Relaxed structures: amorphous As33Ge27Te40

A learned potential made each cell by melting and quenching, and DFT then relaxed it at 0 K.

A cell of the glass, with its volume free (As32Ge26Te39), relaxed in r2SCAN+rVV10:
97
Lattice="14.3743 0 0 0 14.3743 0 0 0 14.3743" pbc="T T T"
As 2.337 3.95 0.077
Ge 11.837 10.694 0.157
Te 13.115 1.773 0.456
As 6.674 2.814 0.606
Te 2.624 13 0.71
As 8.889 1.63 0.769
Ge 12.415 4.29 0.801
Te 4.159 6.613 0.919
Ge 3.218 10.534 0.991
As 5.095 1.078 1.255
Te 0.992 9.238 1.348
Ge 6.71 6.131 1.389
Te 11.949 8.467 1.583
Te 12.412 12.69 1.688
Ge 3.337 2.703 1.989
Te 0.107 5.414 1.962
Te 7.821 12.47 2.055
Te 7.874 8.171 2.413
Te 10.596 4.562 2.695
As 6.816 4.047 2.781
As 8.829 0.387 2.922
Ge 6.404 0.114 3.138
Te 1.408 1.522 3.209
Ge 13.057 10.673 3.316
As 4.441 4.279 3.549
Te 4.223 10.318 3.455
Ge 12.804 5.229 3.978
Ge 1.823 9.077 4.021
Ge 5.688 8.001 4.065
Te 0.969 11.665 4.762
Ge 3.309 0.796 4.885
Te 11.664 0.761 4.989
Te 12.702 7.561 5.272
Te 5.409 13.496 5.303
As 13.915 3.508 5.399
As 1.356 5.23 5.442
Te 11.22 10.935 5.355
As 8.949 8.029 5.548
As 7.065 9.599 5.481
As 4.636 2.813 5.552
Te 7.65 5.7 5.812
As 9.951 2.286 6.233
Te 8.13 12.994 6.363
Ge 13.325 11.921 6.465
Ge 2.831 3.83 6.848
As 10.839 4.578 6.931
As 14.192 6.37 7.049
Te 3.878 7.564 6.957
Te 2.21 14.254 7.088
As 12.937 14.311 7.122
Ge 5.972 9.062 7.613
As 7.494 0.724 7.736
As 13.151 4.178 7.672
Te 9.643 8.749 8.026
Te 5.009 11.417 8.195
As 10.893 13.41 8.27
Ge 3.703 5.434 8.446
Ge 7.588 5.824 8.419
As 9.816 1.27 8.512
Te 1.761 2.205 8.561
As 1.589 9.829 8.812
As 13.748 10.939 8.765
Ge 0.441 7.639 9.162
Te 9.755 4.657 9.324
As 7.484 8.117 9.331
Te 5.798 4.236 9.465
As 0.153 13.013 9.806
Ge 7.002 14.2 10.059
Te 1.688 5.574 10.22
Ge 12.27 13.941 10.255
Te 8.362 11.991 10.395
Te 12.699 2.13 10.474
As 12.733 7.598 10.504
As 11.863 9.941 10.464
Ge 4.269 11.284 10.711
Te 4.317 7.747 11.157
As 2.067 10.207 11.27
Te 4.574 13.843 11.323
Te 8.181 1.63 11.595
As 5.982 9.758 11.729
As 0.686 12.143 12.018
Te 9.778 8.805 12.2
Te 3.947 3.542 12.382
Ge 13.256 10.48 12.465
Te 14.29 8.036 12.613
Ge 9.474 12.685 12.643
As 11.742 13.528 12.581
Ge 11.146 1.683 12.662
Te 11.656 5.207 12.905
Ge 5.021 5.92 12.909
Te 0.794 2.315 13.04
Te 7.622 5.766 13.313
As 7.871 14.306 13.619
As 9.431 10.649 14.037
Ge 5.172 13.211 14.149
Ge 10.184 7.036 14.29
Te 5.65 10.09 14.287

A cell of the glass, with its volume free (As34Ge28Te41), relaxed in r2SCAN+rVV10:
103
Lattice="14.6022 0 0 0 14.6022 0 0 0 14.6022" pbc="T T T"
Ge 11.069 0.132 0.273
Ge 12.138 11.501 0.722
Te 3.999 2.958 0.829
Te 11.815 2.526 0.989
Te 2.904 11.608 0.967
As 5.723 14.389 1.03
Te 14.54 14.449 1.088
As 5.781 5.898 1.269
As 7.254 7.899 1.327
As 8.714 11.733 1.499
As 2.085 4.574 1.656
Ge 3.151 14.233 1.73
Te 8.282 3.088 1.754
Ge 3.499 6.648 1.833
As 9.185 6.529 1.983
As 14.065 10.526 1.988
As 10.539 8.637 2.271
Te 10.788 13.098 2.437
Te 13.941 6.31 2.578
Ge 6.928 13.035 2.673
As 6.327 4.37 3.13
Ge 12.913 8.634 3.138
Ge 7.127 9.129 3.493
As 9.275 10.345 3.537
Te 5.483 11.141 3.885
Te 13.959 12.27 3.9
Ge 2.01 11.514 3.974
Ge 9.098 2.202 4.1
As 2.278 4.021 4.068
Te 3.056 7.934 4.068
Te 14.545 2.777 4.186
Ge 8.043 5.792 4.167
Te 11.625 1.391 4.397
Ge 1.173 6.178 4.512
Te 3.19 13.9 4.477
As 11.225 5.098 4.652
Te 7.777 14.532 4.709
As 7.051 7.629 5.469
As 9.149 4.184 5.712
Te 12.786 8.91 5.687
Ge 13.176 4.202 6
As 5.062 2.129 6.075
Ge 10.982 7.047 6.145
As 0.21 14.223 6.184
As 9.117 8.686 6.358
Te 1.687 10.237 6.432
Te 4.623 4.734 6.491
Te 11.529 12.113 6.563
Te 0.265 5.968 6.931
As 11.212 1.203 7.017
Te 7.359 11.932 7.234
As 0.943 1.51 7.573
Ge 1.259 12.469 7.586
Te 6.987 1.491 7.72
As 12.798 14.062 7.73
Ge 3.424 1.287 7.759
Te 3.832 13.189 7.866
As 12.65 2.915 8.073
Te 4.303 8.65 8.129
As 6.376 5.233 8.36
Ge 9.684 12.199 8.412
Te 11.409 6.449 8.695
Ge 6.438 9.998 8.755
Te 8.486 8.219 8.972
As 10.647 3.977 9.22
Ge 6.088 3.125 9.54
Ge 4.958 6.665 9.764
As 0.057 12.585 9.754
Te 1.918 3.851 9.873
Ge 9.924 10.296 9.985
Te 10.106 14.244 9.967
Te 1.013 0.405 10.051
As 3.904 2.101 10.086
Te 12.456 9.673 10.101
As 2.615 6.295 10.408
Ge 3.928 12.302 10.446
As 13.709 5.723 11.028
As 5.652 10.628 10.99
Te 1.751 11.029 11.069
As 7.228 12.421 11.395
Te 7.705 3.053 11.487
Ge 11.907 4.027 11.454
Ge 12.281 7.633 11.796
Te 12.906 1.673 11.949
Te 6.235 7.264 11.936
As 4.514 14.146 12.039
Te 9.782 6.989 12.084
As 8.982 10.896 12.187
Ge 10.309 12.986 12.296
Ge 2.773 5.863 12.844
As 4.235 3.869 12.938
Te 2.262 0.114 13.195
Ge 6.565 4.87 13.212
Te 0.206 5.362 13.386
As 12.547 13.24 13.524
Te 10.588 4.755 13.628
Te 8.736 14.51 13.764
Te 5.495 12.395 13.899
Ge 0.893 12.479 13.908
Te 13.177 8.406 14.137
Ge 14.267 2.265 14.306
Te 3.058 8.085 14.305
As 10.797 9.549 14.564

A cell of the glass, with its volume free (As32Ge26Te39), relaxed in r2SCAN+rVV10:
97
Lattice="14.3049 0 0 0 14.3049 0 0 0 14.3049" pbc="T T T"
Te 2.027 3.948 0.087
Ge 3.215 6.695 0.137
Te 12.769 6.397 0.349
Te 9.398 8.484 0.345
As 7.325 3.307 0.524
Ge 12.248 3.868 0.757
As 14.181 0.568 0.925
As 2.199 13.959 1.163
Ge 3.726 10.159 1.297
Te 5.496 12.987 1.377
Ge 0.084 2.947 1.543
As 8.971 11.898 1.635
Ge 6.268 7.517 1.698
As 8.474 6.527 1.797
Te 1.741 8.274 1.79
Ge 9.138 1.165 2.249
Te 4.583 5.552 2.293
Te 12.672 10.61 2.261
As 10.161 9.898 2.413
Te 10.507 3.43 2.711
As 2.895 1.356 2.873
Te 1.505 12.075 2.872
Te 6.892 2.319 3.101
As 10.03 13.424 3.303
Te 5.481 9.422 3.405
Ge 5.074 0.269 3.592
Te 0.433 4.523 3.693
Te 11.481 6.797 3.804
As 7.927 12.308 3.857
Ge 3.451 7.585 4.022
Ge 8.912 7.455 4.157
Te 13.194 0.611 4.324
Ge 1.428 14.288 4.283
Ge 13.389 2.987 5.401
Te 9.199 10.451 5.459
Te 7.701 5.385 5.554
Te 4.342 12.548 5.688
Ge 2.538 4.647 5.79
Te 4.358 2.593 5.918
Te 11.689 11.387 5.908
As 5.547 6.811 5.978
As 3.113 10.146 6.037
Ge 12.502 6.248 6.2
As 11.314 3.999 6.338
Te 9.883 1.048 6.352
Ge 7.429 14.102 6.368
As 1.992 13.503 6.511
As 6.43 8.892 6.997
As 0.972 10.603 7.18
Te 0.922 7.933 7.338
Ge 2.628 1.361 7.446
Te 0.78 3.27 7.48
Te 10.769 7.634 7.72
Ge 10.779 13.275 7.716
As 4.415 5.722 7.862
As 4.454 9.788 8.07
Te 7.996 11.913 8.054
Te 13.356 14.148 8.199
Te 6.239 1.187 8.446
Ge 3.204 7.736 8.665
As 7.996 4.175 8.764
Te 11.755 3.72 8.925
Ge 9.958 5.645 9.172
Te 7.29 8.292 9.409
Ge 6.323 5.859 9.47
As 3.526 12.631 9.459
As 1.604 10.989 9.579
Ge 7.568 13.81 9.819
Te 2.653 0.808 10.017
Te 11.915 10.598 10.034
Ge 13.875 12.359 10.003
Te 10.073 0.179 10.351
Te 2.46 4.743 10.433
As 8.263 3.147 11.029
As 2.772 7.262 11.133
Te 0.247 8.037 11.285
As 5.773 3.02 11.368
As 13.803 2.252 11.5
Te 9.798 6.785 11.528
Ge 10.544 12.201 11.592
As 5.745 5.476 11.852
Te 4.259 11.872 11.866
Ge 6.648 12.97 11.946
As 13.134 5.977 12.055
Ge 0.63 4.308 12.213
Te 8.328 10.983 12.295
Ge 13.99 13.104 12.368
As 8.107 5.063 12.585
Te 11.561 2.676 12.825
As 0.894 0.844 12.955
Te 0.9 11.125 13.577
As 11.856 12.785 13.582
As 5.302 2.336 13.703
Te 5.41 8.671 13.828
Ge 6.545 0.209 13.87
As 12.661 10.417 13.958
As 8.723 1.32 14.146

A cell of the glass, with its volume free (As34Ge28Te41), relaxed in r2SCAN+rVV10:
103
Lattice="14.5567 0 0 0 14.5567 0 0 0 14.5567" pbc="T T T"
Ge 8.93 3.46 0.116
Ge 10.193 7.395 0.144
Ge 10.845 11.141 0.235
Te 6.561 7.141 0.542
As 14.199 9.936 0.517
Te 13.874 13.819 0.461
Ge 12.467 4.62 0.767
Te 3.895 9.37 0.932
Te 6.343 13.974 0.941
Ge 1.831 11.005 0.986
As 5.577 3.62 1.237
Te 1.028 6.354 1.319
Te 3.392 2.223 1.488
As 12.861 11.646 1.609
Te 9.576 9.455 1.758
Te 9.989 5.388 1.88
Te 8.992 1.643 2.138
Te 14.436 2.605 2.248
Ge 5.027 5.733 2.426
Ge 3.118 7.386 2.476
Ge 4.173 14.371 2.522
Ge 6.888 2.709 3.174
Te 9.025 12.377 3.297
Ge 0.822 4.789 3.375
As 12.318 7.339 3.544
Te 1.859 11.583 3.537
As 12.287 14.451 3.558
As 13.652 9.429 3.906
As 6.79 6.506 3.984
As 12.555 2.283 4.054
Ge 0.137 13.46 4.225
Te 3.236 4.2 4.405
Te 5.616 10.732 4.546
Te 5.619 0.916 4.57
As 8.005 4.423 4.586
As 2.954 8.221 4.84
As 13.798 5.843 4.943
Te 1.795 0.734 5.122
Ge 0.532 7.939 5.213
Ge 10.697 11.771 5.249
Ge 7.256 12.792 5.342
Ge 7.859 9.256 5.396
Te 10.578 7.507 5.531
As 10.974 14.222 5.624
Ge 14.168 1.838 5.921
Ge 12.479 10.136 6.039
As 3.279 6.168 6.212
Ge 5.757 6.193 6.19
Te 14.394 12.223 6.538
As 6.766 3.967 6.723
As 12.976 14.443 7.008
Te 8.926 11.126 7.097
Te 4.615 11.665 7.156
As 10.43 3.124 7.314
Te 0.095 3.704 7.638
Ge 12.256 7.048 7.579
Te 6.862 8.051 7.594
Te 0.089 8.289 7.781
As 8.746 4.959 7.874
Te 3.106 9.523 7.993
Ge 12.232 4.626 8.127
Te 4.255 0.971 8.398
Te 8.399 0.324 8.656
Te 12.096 12.031 9.311
As 12.541 0.136 9.365
Te 10.926 8.26 9.523
As 10.276 2.093 9.594
Ge 4.007 13.114 9.563
As 2.867 2.761 9.75
Ge 0.529 0.868 9.802
As 6.637 1.895 9.823
As 4.83 4.452 9.847
Te 3.009 6.436 9.805
Te 1.481 12.962 10.224
Te 8.444 4.044 10.364
Te 12.417 4.316 10.712
Te 7.837 11.719 10.689
Te 4.955 9.959 10.754
Te 0.451 9.383 11.128
As 7.631 7.601 11.328
Ge 10.454 11.933 11.349
Ge 11.182 6.499 11.467
Ge 5.615 13.332 11.717
As 1.417 5.586 11.789
Ge 3.832 7.939 11.86
As 2.872 2.014 12.165
As 5.307 4.354 12.238
Te 0.27 1.952 12.32
Te 6.73 1.047 12.373
As 7.095 9.804 12.444
As 11.106 14.011 12.364
As 13.51 13.223 12.527
Ge 5.768 6.702 12.694
As 11.154 9.962 12.652
As 9.104 6.236 12.787
Ge 13.514 10.711 12.827
As 1.634 7.865 12.924
As 3.043 4.27 13.189
Te 12.68 7.025 13.617
Te 11.426 2.708 13.834
As 5.188 12.207 13.92
Te 2.66 13.006 14.081
Te 9.705 13.453 14.467

A cell of the glass, with its volume free (As32Ge26Te39), relaxed in r2SCAN+rVV10:
97
Lattice="14.3173 0 0 0 14.3173 0 0 0 14.3173" pbc="T T T"
Te 8 7.335 0.16
As 14.034 8.213 0.293
As 8.621 4.835 0.381
As 4.76 2.775 0.701
As 5.428 9.857 0.805
Te 9.129 10.776 0.847
Ge 11.062 1.625 0.9
Te 0.965 2.051 0.98
Ge 3.166 4.709 0.958
Ge 2.97 10.214 1.035
Te 8.688 0.601 1.074
As 6.524 12.082 1.229
Ge 6.529 4.258 1.581
Te 12.43 13.792 1.55
Te 5.021 6.466 1.787
Te 10.959 7.577 2.079
Te 4.129 13.708 2.149
Te 12.044 3.625 2.244
Ge 9.976 5.177 2.454
Te 1.234 5.61 2.483
Te 2.27 9.966 3.519
Ge 1.054 1.632 3.585
Te 7.843 8.197 3.748
Te 7.201 3.156 3.828
Te 12.382 10.774 4.086
As 0.386 13.596 4.148
Ge 3.577 12.134 4.185
Te 3.525 2.196 4.37
Ge 4.979 5.954 4.438
Ge 11.669 8.279 4.448
As 2.52 6.355 4.617
As 8.891 4.963 4.678
Te 10.69 0.757 4.86
As 14.203 3.362 5.011
As 5.547 8.44 4.975
Te 6.018 11.539 5.026
Te 6.527 0.012 5.309
Te 13.943 7.449 5.432
Ge 2.166 4.141 5.567
Ge 9.532 8.721 5.713
Ge 13.083 0.086 5.886
Ge 10.249 3.258 5.886
As 2.189 13.406 5.874
Ge 13.632 9.969 6.251
Te 9.149 11.263 6.328
Ge 8.721 14.253 6.825
Te 11.887 4.932 7.056
As 5.756 7.3 7.133
Te 14.295 1.913 7.198
Ge 0.885 11.692 7.194
Te 2.796 8.043 7.61
Te 8.484 2.597 7.68
Te 8.484 7.243 7.708
As 4.192 11.165 7.717
Te 12.912 12.815 7.96
Te 1.683 4.584 8.148
Te 11.953 9.058 8.148
Te 4.982 2.117 8.623
Ge 5.433 9.214 8.675
As 10.076 10.852 8.709
Te 6.005 12.501 9.141
Ge 10.912 1.729 9.262
As 2.138 11.079 9.258
As 8.162 9.282 9.373
As 11.381 4.231 9.522
Ge 3.613 4.028 9.795
Ge 4.461 0.015 10.075
As 3.643 8.065 10.058
Te 1.97 13.595 10.097
As 5.075 6.025 10.214
Te 14.217 6.76 10.432
As 13.605 4.181 10.566
As 9.989 6.441 10.936
Te 8.037 4.645 11.096
Te 12.758 0.605 11.384
Te 9.208 2.096 11.474
Te 8.626 12.305 11.594
As 8.183 8.079 11.836
As 2.851 3.199 11.994
As 11.977 10.053 12.007
Te 5.371 0.342 12.494
Ge 12.837 7.746 12.462
Te 5.107 10.157 12.498
Ge 9.547 10.001 12.644
As 0.83 10.827 12.632
As 5.248 3.527 12.707
As 4.831 6.057 12.667
Ge 11.51 2.261 12.859
As 12.839 4.328 12.902
As 2.426 5.445 13.002
Ge 6.41 12.342 13.039
As 11.143 6.095 13.097
As 1.914 8.792 13.582
Ge 0.042 14.207 13.967
As 13.178 10.54 14.138
Ge 10.241 13.065 14.055
Te 2.272 12.525 14.24

A cell of the glass, with its volume free (As34Ge28Te41), relaxed in r2SCAN+rVV10:
103
Lattice="14.5516 0 0 0 14.5516 0 0 0 14.5516" pbc="T T T"
Te 13.472 13.404 0.046
Te 14.119 9.349 0.336
Te 9.67 11.408 0.339
Te 6.518 8.301 0.622
Ge 3.502 11.573 0.809
Ge 12.928 7.069 0.886
Te 6.737 2.027 0.966
As 14.117 2.969 1.1
Te 4.627 13.898 1.165
Te 10.391 1.026 1.259
Ge 4.323 3.186 1.276
Ge 5.582 10.451 1.726
Te 7.264 12.495 1.651
Ge 11.489 13.138 1.875
Te 9.065 5.573 2.072
Ge 3.05 1.205 2.246
As 0.578 1.063 2.304
Te 1.532 5.713 2.504
Te 1.695 11.872 2.656
Ge 7.38 3.666 2.889
As 12.512 3.745 2.878
As 7.402 7.47 2.988
Ge 13.531 5.974 3.07
Te 5.045 4.65 3.463
Te 12.798 9.945 3.607
As 2.458 7.824 3.792
Te 9.009 9.438 3.823
As 1.348 2.727 4.03
As 4.984 10.174 4.122
Ge 9.38 14.365 4.052
As 13.049 13.707 4.325
Ge 3.707 12.456 4.414
Ge 5.906 0.443 4.468
Ge 0.833 9.853 4.541
As 2.527 0.657 4.713
Ge 4.933 7.627 4.719
As 13.586 2.599 4.878
Te 8.061 2.082 4.978
Ge 7.151 10.663 5.206
As 11.812 11.793 5.219
Ge 13.117 6.601 5.502
As 10.147 4.791 5.788
Te 7.586 13.244 5.847
Ge 0.655 13.826 5.758
Te 11.283 0.357 5.889
As 7.863 5.732 5.964
Ge 2.135 7.087 6.154
As 10.832 7.175 6.184
Te 4.332 1.318 6.462
Ge 13.902 4.456 6.451
Te 2.069 11.731 6.486
Te 1.95 4.561 6.787
Te 14.503 8.305 6.903
Te 4.13 8.213 7.332
As 7.191 9.697 7.494
Te 0.342 0.951 7.642
Te 6.363 4.334 7.568
Te 12.878 11.584 7.681
Te 9.563 10.9 7.762
Ge 10.57 4.012 8.091
As 7.612 6.535 8.3
Te 5.41 11.352 8.547
As 12.985 3.635 8.564
As 11.415 7.241 8.671
Ge 12.803 14.097 8.857
Te 9.64 1.771 9.12
As 6.192 0.381 9.356
As 9.65 5.762 9.514
Ge 10.419 9.344 9.678
Te 3.62 14.293 9.725
As 7.269 12.723 9.842
As 13.686 5.659 9.854
Te 1.692 4.894 10.353
Te 5.05 6.377 10.569
Te 0.272 9.015 10.623
As 8.167 3.28 10.7
Te 0.124 13.549 10.914
Te 12.361 10.712 11.012
As 0.449 1.595 11.072
As 4.706 2.917 11.347
Te 10.585 13.227 11.285
As 6.712 1.456 11.547
Te 8.66 8.979 11.563
Te 4.403 8.758 11.769
Te 12.439 2.183 11.948
Ge 12.696 4.905 11.988
Ge 4.108 13.748 12.234
Te 6.429 12.302 12.31
As 10.458 5.933 12.426
As 5.561 4.898 12.675
Ge 1.707 4.382 12.914
Ge 0.661 7.95 12.918
Te 2.39 11.852 13.016
Te 9.377 3.581 13.078
Ge 10.773 9.49 13.222
As 3.883 1.553 13.274
As 1.438 1.925 13.347
Ge 8.94 13.582 13.309
As 14.274 5.749 13.654
As 2.989 7.885 13.781
As 3.573 5.479 14.117
Ge 12.635 1.297 14.542
As 10.652 7.25 14.544
